Relaxed structures: Fm-3m CaS(100) on R-3m Ba3As2O8(01-12)

6 cells of CaS(100) on 2 of Ba3As2O8(01-12), with [011] along [01-1-1]; the film is strained by −2.9% and −4.6% in the plane and +1.3% along its normal. The learned potential PET-MAD placed the film on the substrate, for up to three pairs of terminations. DFT then relaxed up to 6 Å on each side of the interface, with the rest of the substrate held and the rest of the film rigid, and the same atoms of each slab alone.

The strained slab of Fm-3m CaS(100) alone (42 Ca and 42 S atoms), relaxed in r2SCAN+rVV10:
84
Lattice="0 7.8091 0 -11.5038 0 0 0 0 30.72" pbc="T T F"
S -7.728 1.802 6.703
S -3.894 1.802 6.703
S -0.059 1.802 6.703
S -7.728 5.707 6.703
S -3.893 5.707 6.703
S -0.059 5.707 6.703
Ca -9.645 3.754 6.8
Ca -5.811 3.755 6.802
Ca -1.976 3.754 6.801
Ca -9.645 7.659 6.801
Ca -5.811 7.659 6.8
Ca -1.976 7.659 6.801
Ca -7.729 1.803 9.594
Ca -3.894 1.803 9.594
Ca -0.06 1.803 9.594
S -9.646 3.756 9.617
S -5.812 3.756 9.617
S -1.977 3.756 9.617
Ca -7.729 5.708 9.594
Ca -3.894 5.708 9.594
Ca -0.06 5.707 9.594
S -9.646 7.66 9.617
S -5.812 7.66 9.617
S -1.977 7.66 9.617
S -7.729 1.805 12.479
S -3.895 1.805 12.479
S -0.06 1.805 12.479
Ca -9.647 3.757 12.479
Ca -5.812 3.757 12.479
Ca -1.977 3.757 12.479
S -7.729 5.709 12.479
S -3.895 5.709 12.479
S -0.06 5.709 12.479
Ca -9.647 7.662 12.479
Ca -5.812 7.662 12.479
Ca -1.977 7.662 12.479
Ca -7.729 1.805 15.359
Ca -3.895 1.805 15.359
Ca -0.06 1.805 15.359
S -9.647 3.757 15.359
S -5.812 3.757 15.359
S -1.977 3.757 15.359
Ca -7.729 5.709 15.359
Ca -3.895 5.709 15.359
Ca -0.06 5.709 15.359
S -9.647 7.662 15.359
S -5.812 7.662 15.359
S -1.977 7.662 15.359
S -7.729 1.805 18.239
S -3.895 1.805 18.239
S -0.06 1.805 18.239
Ca -9.647 3.757 18.239
Ca -5.812 3.757 18.239
Ca -1.977 3.757 18.239
S -7.729 5.709 18.239
S -3.895 5.709 18.239
S -0.06 5.709 18.239
Ca -9.647 7.662 18.239
Ca -5.812 7.662 18.239
Ca -1.977 7.662 18.239
Ca -7.726 1.805 21.126
Ca -3.891 1.805 21.126
Ca -0.057 1.805 21.126
S -9.643 3.757 21.093
S -5.809 3.757 21.093
S -1.974 3.757 21.093
Ca -7.726 5.709 21.126
Ca -3.891 5.709 21.126
Ca -0.057 5.709 21.126
S -9.643 7.662 21.093
S -5.809 7.662 21.093
S -1.974 7.662 21.093
Ca -9.643 3.755 23.926
Ca -5.809 3.755 23.926
Ca -1.974 3.755 23.926
Ca -9.643 7.66 23.926
Ca -5.809 7.66 23.926
Ca -1.974 7.66 23.926
S -7.726 1.803 24.014
S -3.891 1.803 24.014
S -0.057 1.803 24.014
S -7.726 5.708 24.014
S -3.891 5.708 24.014
S -0.057 5.708 24.014
